Relaxed structures: Pnma PrScO3(100) on Pm-3m SrTiO3(110)

1 cell of PrScO3(100) on 2 of SrTiO3(110), with [001] along [1-10]; the film is strained by −1.6% and −2.9% in the plane and +1.9% along its normal. The learned potential PET-MAD placed the film on the substrate, for up to three pairs of terminations. DFT then relaxed up to 6 Å on each side of the interface, with the rest of the substrate held and the rest of the film rigid, and the same atoms of each slab alone.

The interface (84 O, 14 Pr, 14 Sc, 14 Sr and 14 Ti atoms), relaxed in r2SCAN+rVV10:
140
Lattice="0 5.5182 0 -7.804 0 0 0 0 53.76" pbc="T T F"
O -5.85 4.438 7.342
O -1.948 4.438 7.342
O -7.802 2.602 8.248
O -3.9 2.602 8.248
Sr -7.802 0.075 8.424
Sr -3.901 0.075 8.424
Ti -5.852 3.034 8.371
Ti -1.95 3.034 8.371
O -5.852 1.203 9.661
O -1.95 1.203 9.661
O -5.854 3.964 9.921
O -1.952 3.964 9.921
Ti -5.851 0.065 11.148
Ti -1.949 0.065 11.148
Sr -7.803 2.793 11.194
Sr -3.901 2.793 11.194
O -3.902 5.502 11.156
O 0 5.502 11.156
O -5.853 1.38 12.541
O -1.951 1.38 12.541
O -5.853 4.139 12.541
O -1.951 4.139 12.541
Sr -3.902 0 13.92
Sr 0 0 13.92
Ti -5.853 2.759 13.92
O -3.902 2.759 13.92
Ti -1.951 2.759 13.92
O 0 2.759 13.92
O -5.853 1.38 15.3
O -1.951 1.38 15.3
O -5.853 4.139 15.3
O -1.951 4.139 15.3
Ti -5.853 0 16.68
O -3.902 0 16.68
Ti -1.951 0 16.68
O 0 0 16.68
Sr -3.902 2.759 16.68
Sr 0 2.759 16.68
O -5.853 1.38 18.059
O -1.951 1.38 18.059
O -5.853 4.139 18.059
O -1.951 4.139 18.059
Sr -3.902 0 19.439
Sr 0 0 19.439
Ti -5.853 2.759 19.439
O -3.902 2.759 19.439
Ti -1.951 2.759 19.439
O 0 2.759 19.439
O -5.888 4.175 20.775
O -1.913 4.173 20.775
O -5.808 1.413 20.855
O -1.993 1.411 20.855
O -7.801 0.113 22.185
Sr -0.003 2.744 22.163
Sr -3.906 2.751 22.2
O -3.9 5.398 22.189
Ti -5.852 5.507 22.196
Ti -1.974 5.506 22.196
O -5.98 4.047 23.48
O -1.823 4.048 23.481
O -5.725 1.287 23.662
O -2.078 1.288 23.662
Sr -0.002 5.502 24.79
O -3.902 3.006 24.906
Sr -3.903 0.034 25.018
O -0.001 2.458 24.98
Ti -5.823 2.788 24.961
Ti -1.976 2.787 24.96
O -6.181 4.217 26.166
O -1.623 4.217 26.167
O -5.582 1.623 26.539
O -2.222 1.622 26.539
Pr 0 2.785 27.494
O -3.903 4.963 27.606
Sc -5.827 5.475 27.793
Sc -1.978 5.474 27.792
O -0.001 0.482 27.943
Pr -3.901 2.676 28.039
O -6.265 3.841 28.993
O -1.54 3.839 28.993
O -5.443 1.092 29.515
O -2.361 1.09 29.516
Pr -0.003 5.412 30.366
O -3.901 3.311 30.452
Sc -5.845 2.742 30.717
Sc -1.96 2.739 30.719
O -7.803 2.169 30.921
Pr -3.904 0.054 31.047
O -6.26 4.415 31.895
O -1.548 4.407 31.9
O -2.341 1.64 32.483
O -5.452 1.66 32.486
Pr -7.802 2.804 33.312
O -3.915 4.942 33.441
Sc -5.855 5.495 33.665
Sc -1.952 5.495 33.664
O -7.796 0.525 33.89
Pr -3.907 2.665 34.013
O -6.252 3.807 34.836
O -1.562 3.828 34.839
O -2.355 1.049 35.448
O -5.467 1.069 35.446
Pr -0.004 5.422 36.274
O -3.894 3.283 36.395
Sc -5.854 2.734 36.621
Sc -1.951 2.734 36.619
O -0.013 2.182 36.845
Pr -3.9 0.046 36.972
O -6.245 4.399 37.803
O -1.55 4.42 37.799
O -2.341 1.64 38.398
O -5.452 1.66 38.401
Pr -7.802 2.804 39.228
O -3.915 4.942 39.356
Sc -5.855 5.495 39.58
Sc -1.952 5.495 39.58
O -7.796 0.525 39.805
Pr -3.907 2.665 39.928
O -6.252 3.807 40.752
O -1.562 3.828 40.754
O -2.355 1.049 41.363
O -5.467 1.069 41.361
Pr -0.007 5.426 42.185
O -3.909 3.28 42.376
Sc -5.87 2.715 42.558
Sc -1.951 2.714 42.555
O -0.01 2.18 42.768
Pr -3.912 0.081 42.909
O -6.232 4.425 43.703
O -1.587 4.422 43.702
O -5.479 1.591 44.302
O -2.341 1.591 44.3
Pr -0.01 2.709 45.276
Sc -1.868 5.343 45.45
O -3.91 5.172 45.493
Sc -5.954 5.344 45.453
Pr -3.911 2.778 45.789
O -0.008 0.492 45.865
O -5.984 3.572 46.414
O -1.84 3.57 46.411

The strained slab of Pnma PrScO3(100) alone (42 O, 14 Pr and 14 Sc atoms), relaxed in r2SCAN+rVV10:
70
Lattice="0 5.5182 0 -7.804 0 0 0 0 33.6" pbc="T T F"
O -5.712 1.887 7.035
O -2.095 1.887 7.035
O -3.904 4.95 7.575
Pr -0.001 2.667 7.685
Sc -5.747 0.129 7.974
Sc -2.06 0.128 7.973
O -0.002 0.309 7.98
Pr -3.903 2.757 8.218
O -6.252 3.883 9.138
O -1.554 3.881 9.139
O -5.461 1.046 9.735
O -2.345 1.044 9.734
Pr -0.004 5.371 10.49
O -3.902 3.31 10.659
Sc -5.85 2.757 10.874
Sc -1.956 2.754 10.875
O 0 2.164 11.038
Pr -3.905 0.056 11.269
O -6.273 4.402 12.075
O -1.537 4.394 12.079
O -2.341 1.637 12.656
O -5.454 1.657 12.66
Pr 0.001 2.801 13.486
O -3.916 4.939 13.614
Sc -5.856 5.492 13.838
Sc -1.954 5.492 13.838
O -7.797 0.522 14.064
Pr -3.908 2.662 14.186
O -6.253 3.804 15.01
O -1.563 3.825 15.012
O -2.356 1.046 15.621
O -5.468 1.066 15.619
Pr -0.005 5.418 16.448
O -3.895 3.28 16.569
Sc -5.855 2.731 16.794
Sc -1.952 2.731 16.793
O -0.014 2.179 17.018
Pr -3.901 0.043 17.145
O -6.246 4.396 17.977
O -1.551 4.417 17.973
O -2.341 1.637 18.572
O -5.454 1.657 18.575
Pr 0.001 2.801 19.401
O -3.916 4.939 19.53
Sc -5.856 5.492 19.754
Sc -1.954 5.492 19.753
O -7.797 0.522 19.979
Pr -3.908 2.662 20.102
O -6.253 3.804 20.925
O -1.563 3.825 20.928
O -2.356 1.046 21.537
O -5.468 1.066 21.535
Pr -0.009 5.423 22.358
O -3.91 3.277 22.55
Sc -5.871 2.712 22.731
Sc -1.952 2.711 22.729
O -0.011 2.177 22.942
Pr -3.913 0.078 23.082
O -6.233 4.421 23.877
O -1.587 4.419 23.876
O -5.48 1.588 24.476
O -2.342 1.588 24.474
Pr -0.011 2.706 25.449
Sc -5.955 5.341 25.627
Sc -1.869 5.34 25.624
O -3.911 5.169 25.667
O -0.009 0.488 26.039
Pr -3.912 2.774 25.963
O -5.985 3.569 26.588
O -1.841 3.567 26.585
